Relaxed surfaces of Ba13Sb14Au14 (P-3)

Miller indices refer to the conventional cell with roughly a = 12.5 Å, c = 9.5 Å. A slab's termination, or an adsorbate's site, needn't be the most stable one. Unless it was free, the lattice is the bulk crystal's, which may come from another functional.

A (10-11) slab (28 Au, 26 Ba and 28 Sb atoms), relaxed in r2SCAN:
82
Lattice="12.5623 0 0 -6.2811 14.5001 0 0 0 29.9536" pbc="T T F"
Sb -0.952 3.771 7.863
Ba 0.827 6.71 8.322
Au 1.426 2.863 8.544
Sb 2.872 9.96 8.565
Sb 7.23 2.353 8.889
Au 0.272 10.11 8.855
Ba 1.94 13.461 8.877
Au 9.954 2.118 9.218
Ba 8.93 5.441 9.282
Sb -1.843 8.673 9.615
Sb 2.816 1 9.845
Au 8.093 8.808 9.88
Ba -2.591 12.138 9.968
Ba 4.431 4.183 10.245
Au 5.508 0.804 10.254
Au 3.403 7.971 10.324
Sb 6.047 7.383 10.737
Sb 10.839 0.012 10.881
Ba 5.367 10.964 10.877
Au -5.33 14.118 11.243
Ba -0.044 3.183 11.362
Au -0.926 6.736 11.364
Sb 1.774 6.257 11.725
Ba 0.907 9.736 12.04
Sb 0.046 13.319 12.008
Ba 8.126 2.017 12.344
Au 2.768 12.993 12.295
Au 7.199 5.565 12.432
Sb 9.887 5.17 12.815
Sb -4.474 12.141 12.994
Ba -3.52 8.6 13.051
Ba 3.608 0.833 13.388
Au 2.704 4.326 13.4
Au -1.763 11.785 13.405
Sb 5.41 3.986 13.817
Ba 4.383 7.466 13.967
Sb 3.604 11.037 14.059
Au 6.295 10.612 14.39
Ba 5.394 14.181 14.414
Au 10.758 3.191 14.481
Sb 0.9 2.817 14.81
Sb -0.9 9.858 15.144
Au 1.805 9.485 15.472
Ba 0.887 12.995 15.54
Au 6.267 2.063 15.563
Sb 8.958 1.638 15.894
Ba 8.179 5.209 15.986
Sb 7.152 8.689 16.137
Au 1.763 0.89 16.549
Au -2.704 8.349 16.554
Ba -3.608 11.842 16.565
Ba 3.52 4.075 16.902
Sb 4.474 0.534 16.959
Sb 2.675 7.505 17.139
Au 5.364 7.11 17.522
Ba 4.436 10.658 17.609
Au 3.513 14.182 17.659
Ba -0.907 2.939 17.914
Sb 6.235 13.856 17.946
Sb -1.774 6.418 18.228
Au 0.926 5.94 18.59
Ba 0.044 9.492 18.591
Au -0.951 13.057 18.71
Ba 7.195 1.711 19.077
Sb 1.723 12.663 19.072
Sb 6.516 5.292 19.216
Au 9.159 4.704 19.629
Ba 8.132 8.492 19.708
Au 7.054 11.871 19.7
Ba 2.591 0.537 19.986
Au 4.47 3.867 20.074
Sb -2.816 11.676 20.109
Sb 1.843 4.002 20.339
Ba 3.633 7.234 20.671
Au 2.608 10.557 20.735
Au -0.272 2.565 21.098
Sb 5.332 10.322 21.064
Ba 4.341 13.714 21.076
Sb 9.691 2.715 21.389
Au -1.426 9.812 21.409
Ba -0.827 5.965 21.632
Sb 0.952 8.904 22.09

A (01-11) slab (28 Au, 26 Ba and 28 Sb atoms), relaxed in r2SCAN:
82
Lattice="12.5623 0 0 6.2811 14.5001 0 0 0 29.971" pbc="T T F"
Sb 8.278 11.565 8.179
Sb 12.503 3.961 8.309
Au 5.662 11.522 8.292
Ba 0.99 0.378 8.422
Ba 14.21 6.971 8.89
Sb 16.138 10.03 8.945
Au 2.374 3.37 9.181
Sb 8.178 2.669 9.407
Au 13.547 10.349 9.356
Ba 15.381 13.657 9.438
Au 10.867 2.341 9.757
Ba 9.8 5.802 9.769
Au 8.81 9.534 9.858
Sb 11.476 8.894 10.211
Ba 10.771 12.461 10.389
Sb 3.761 1.461 10.466
Au 6.455 1.151 10.782
Ba 5.442 4.591 10.838
Au 4.411 8.267 10.861
Sb 7.111 7.77 11.139
Ba 6.33 11.33 11.415
Sb 11.708 0.32 11.494
Au 8.13 14.494 11.781
Ba 13.384 3.434 12.024
Au 12.546 7.067 11.971
Sb 15.258 6.595 12.283
Ba 14.371 10.123 12.477
Sb 13.469 13.645 12.51
Au 16.182 13.265 12.8
Ba 9.047 2.292 12.933
Au 8.041 5.923 12.935
Sb 10.738 5.511 13.356
Ba 9.806 9.013 13.398
Sb 8.958 12.549 13.552
Au 11.647 12.108 13.86
Ba 4.441 1.155 13.981
Au 3.582 4.687 14.047
Sb 6.309 4.314 14.359
Ba 5.394 7.833 14.427
Sb 17.068 11.339 14.522
Au 7.203 10.93 14.87
Au 11.64 3.57 15.101
Sb 1.776 3.161 15.449
Ba 13.45 6.667 15.544
Sb 12.535 10.186 15.612
Au 15.261 9.813 15.924
Ba 14.402 13.345 15.989
Au 7.197 2.392 16.111
Sb 9.886 1.951 16.419
Ba 9.038 5.487 16.573
Sb 8.105 8.989 16.615
Au 10.803 8.577 17.036
Ba 9.797 12.208 17.038
Au 2.662 1.235 17.171
Sb 5.374 0.855 17.461
Ba 4.472 4.377 17.494
Sb 3.585 7.905 17.688
Ba 5.46 11.066 17.947
Au 6.298 7.433 18
Au 10.713 0.007 18.19
Sb 7.135 14.18 18.477
Ba 12.513 3.17 18.556
Sb 11.732 6.73 18.832
Au 14.432 6.233 19.11
Ba 13.402 9.909 19.133
Au 12.388 13.349 19.189
Sb 15.082 13.039 19.505
Ba 8.072 2.039 19.582
Sb 7.367 5.606 19.76
Au 10.034 4.966 20.113
Ba 9.044 8.699 20.202
Au 7.976 12.159 20.214
Ba 3.463 0.843 20.533
Au 5.296 4.151 20.615
Sb 10.665 11.831 20.564
Au 16.469 11.13 20.79
Sb 2.705 4.47 21.026
Ba 4.634 7.529 21.081
Ba 17.854 14.122 21.549
Au 13.182 2.978 21.679
Sb 6.341 10.539 21.662
Sb 10.566 2.936 21.792

A (0001) slab (28 Au, 26 Ba and 28 Sb atoms), relaxed in r2SCAN:
82
Lattice="12.5623 0 0 -6.2811 10.8793 0 0 0 34.9635" pbc="T T F"
Ba 4.305 1.359 8.305
Ba 9.233 3.049 8.305
Ba 5.305 6.472 8.305
Sb 6.281 3.626 9.988
Sb 9.885 0.424 10.245
Sb 1.705 2.106 10.245
Sb 7.253 8.349 10.245
Au 7.205 1.002 10.301
Au 3.546 4.138 10.301
Sb -1.778 5.232 10.267
Au 8.092 5.739 10.301
Sb 2.639 6.724 10.267
Sb -0.861 9.803 10.267
Au 0 7.253 10.368
Au -0.957 2.589 10.458
Au 4.518 8.756 10.458
Au -3.561 10.414 10.458
Ba 0 0 12.691
Ba 4.474 1.564 12.687
Ba 8.971 3.092 12.687
Ba 0.886 4.68 12.666
Ba 5.399 6.223 12.687
Ba -2.671 7.772 12.666
Ba 1.785 9.307 12.666
Au 9.866 0.52 15.043
Au 1.798 2.075 15.043
Au 7.179 8.284 15.043
Sb 7.162 1.032 15.098
Sb -0.889 2.566 15.064
Au 6.281 3.626 15.097
Sb 3.594 4.161 15.098
Au -1.778 5.157 15.07
Sb 8.087 5.687 15.098
Au 2.704 6.761 15.07
Sb 0 7.253 15.149
Sb 4.503 8.827 15.064
Au -0.926 9.84 15.07
Sb -3.614 10.366 15.064
Ba 4.403 1.526 17.486
Ba 9.039 3.05 17.486
Ba 0.88 4.576 17.478
Ba 5.401 6.303 17.486
Ba -2.758 7.829 17.478
Ba 1.879 9.353 17.478
Sb 6.281 3.626 19.814
Sb 9.895 0.514 19.899
Au 7.207 1.039 19.893
Sb 1.778 2.053 19.899
Au -0.898 2.595 19.92
Au 3.577 4.118 19.893
Sb -1.806 5.193 19.865
Au 8.059 5.722 19.893
Sb 2.687 6.719 19.865
Au 0 7.253 19.867
Sb 7.17 8.313 19.899
Au 4.483 8.804 19.92
Sb -0.881 9.847 19.865
Au -3.585 10.359 19.92
Ba 0 0 22.273
Ba 4.496 1.572 22.297
Ba 8.953 3.107 22.297
Ba 0.882 4.656 22.276
Ba 5.395 6.2 22.297
Ba -2.69 7.787 22.276
Ba 1.807 9.315 22.276
Au 9.842 0.466 24.506
Au 1.764 2.123 24.506
Au 7.238 8.29 24.506
Au 6.281 3.626 24.595
Sb 7.142 1.076 24.696
Sb -0.972 2.53 24.719
Sb 3.642 4.156 24.696
Au -1.811 5.141 24.662
Sb 8.059 5.647 24.696
Au 2.735 6.741 24.662
Sb 4.576 8.773 24.719
Au -0.924 9.877 24.662
Sb -3.604 10.456 24.719
Sb 0 7.253 24.976
Ba 0.976 4.408 26.658
Ba -2.952 7.83 26.658
Ba 1.976 9.52 26.658
